Relaxed structures: Im-3m Li(100) on Pm-3m AuZn(110)

6 cells of Li(100) on 5 of AuZn(110), with [02-1] along [1-1-2]; the film is strained by +1.1% and −4.7% in the plane and +3.8% along its normal. The learned potential PET-MAD placed the film on the substrate, for up to three pairs of terminations. DFT then relaxed up to 6 Å on each side of the interface, with the rest of the substrate held and the rest of the film rigid, and the same atoms of each slab alone.

The interface (Au30Li42Zn30), relaxed in r2SCAN+rVV10:
102
Lattice="-6.2797 4.4404 0 -3.1399 -8.8809 0 0 0 38.4" pbc="T T F"
Zn -7.852 -4.442 7.511
Zn -4.712 -4.442 7.511
Zn -1.573 -4.442 7.511
Zn -4.712 -0.002 7.511
Zn -1.572 -0.002 7.511
Au -3.144 -6.664 7.6
Au -6.284 -2.224 7.6
Au -3.144 -2.224 7.6
Au -6.284 2.216 7.6
Au -3.144 2.216 7.6
Zn -4.712 -6.66 9.782
Au -6.28 -4.443 9.817
Au -3.14 -4.443 9.817
Zn -7.852 -2.22 9.782
Zn -4.712 -2.22 9.782
Zn -1.573 -2.22 9.782
Au -6.28 -0.002 9.817
Au -3.14 -0.002 9.817
Au 0 -0.002 9.817
Zn -4.712 2.22 9.782
Au -3.14 -6.661 12
Zn -7.85 -4.44 12
Zn -4.71 -4.44 12
Zn -1.57 -4.44 12
Au -6.28 -2.22 12
Au -3.14 -2.22 12
Zn -4.71 0 12
Zn -1.57 0 12
Au -6.28 2.22 12
Au -3.14 2.22 12
Zn -4.681 -6.756 14.218
Au -6.259 -4.549 14.189
Zn -7.863 -2.326 14.198
Zn -4.66 -2.32 14.159
Zn -1.551 -2.311 14.206
Au -3.166 -0.043 14.223
Zn -4.78 2.143 14.208
Au -3.121 -4.551 14.256
Au -6.251 -0.109 14.252
Au -6.3 4.349 14.275
Au -6.188 -2.36 16.332
Au -3.116 -2.434 16.369
Au -3.197 2.105 16.361
Au -3.102 -6.789 16.453
Zn -7.771 -4.534 16.473
Zn -7.724 -0.151 16.508
Zn -1.747 -0.142 16.508
Au -6.311 2.124 16.521
Zn -4.769 -4.626 16.579
Zn -4.726 -0.115 16.612
Zn -7.497 -2.59 18.533
Au -0.098 -0.055 18.523
Zn -4.885 -6.784 18.583
Au -3.056 -4.663 18.629
Zn -4.705 -2.326 18.557
Zn -4.513 2.46 18.619
Zn -1.912 -2.072 18.732
Au -6.463 0.332 18.994
Au -3.585 0.012 19.143
Li -5.108 -4.459 20.117
Li -2.992 -6.691 20.398
Au -7.63 -4.322 20.621
Li -6.255 2.538 20.587
Li -6.388 -1.854 20.702
Li -1.579 0.147 20.684
Li -3.258 2.227 20.898
Li -1.892 -4.162 20.989
Li -3.451 -1.958 21.043
Li -4.999 0.328 21.336
Li -6.062 -3.824 22.641
Li -4.387 -6.302 22.822
Li -8.98 -4.386 22.778
Li -7.939 -1.838 23.355
Li -2.413 -0.079 23.554
Li -6.911 1.597 23.585
Li -4.011 2.641 23.579
Li -3.471 -3.751 23.721
Li -5.18 -1.097 23.84
Li -4.507 -6.383 25.707
Li -6.077 -3.422 25.707
Li -2.937 -1.942 25.707
Li -7.647 -0.462 25.707
Li -4.507 1.018 25.707
Li -6.077 3.978 25.707
Li -6.865 -5.64 27.456
Li -3.725 -4.16 27.456
Li -8.435 -2.68 27.456
Li -5.295 -1.2 27.456
Li -2.155 0.28 27.456
Li -6.865 1.761 27.456
Li -4.511 -6.374 29.213
Li -6.081 -3.414 29.213
Li -2.941 -1.934 29.213
Li -7.65 -0.454 29.213
Li -4.511 1.027 29.213
Li -6.081 3.987 29.213
Li -6.87 -5.632 31.12
Li -3.73 -4.152 31.12
Li -8.44 -2.672 31.12
Li -5.3 -1.192 31.12
Li -2.16 0.288 31.12
Li -6.87 1.769 31.12

The strained slab of Im-3m Li(100) alone (Li42), relaxed in r2SCAN+rVV10:
42
Lattice="-6.2797 4.4404 0 -3.1399 -8.8809 0 0 0 24" pbc="T T F"
Li -6.893 -5.639 6.503
Li -3.753 -4.159 6.503
Li -8.462 -2.679 6.503
Li -5.323 -1.199 6.503
Li -2.183 0.281 6.503
Li -6.893 1.761 6.503
Li -4.535 -6.381 8.439
Li -6.105 -3.421 8.439
Li -2.965 -1.94 8.439
Li -7.675 -0.46 8.439
Li -4.535 1.02 8.439
Li -6.105 3.98 8.439
Li -6.888 -5.644 10.223
Li -3.749 -4.164 10.223
Li -8.459 -2.684 10.223
Li -5.319 -1.204 10.223
Li -2.179 0.277 10.223
Li -6.888 1.757 10.223
Li -4.532 -6.386 12
Li -6.102 -3.426 12
Li -2.962 -1.946 12
Li -7.672 -0.466 12
Li -4.532 1.014 12
Li -6.102 3.975 12
Li -6.89 -5.644 13.749
Li -3.75 -4.164 13.749
Li -8.46 -2.683 13.749
Li -5.32 -1.203 13.749
Li -2.18 0.277 13.749
Li -6.89 1.757 13.749
Li -4.536 -6.378 15.506
Li -6.106 -3.417 15.506
Li -2.966 -1.937 15.506
Li -7.676 -0.457 15.506
Li -4.536 1.023 15.506
Li -6.106 3.983 15.506
Li -6.895 -5.636 17.413
Li -3.755 -4.155 17.413
Li -8.465 -2.675 17.413
Li -5.325 -1.195 17.413
Li -2.185 0.285 17.413
Li -6.895 1.765 17.413
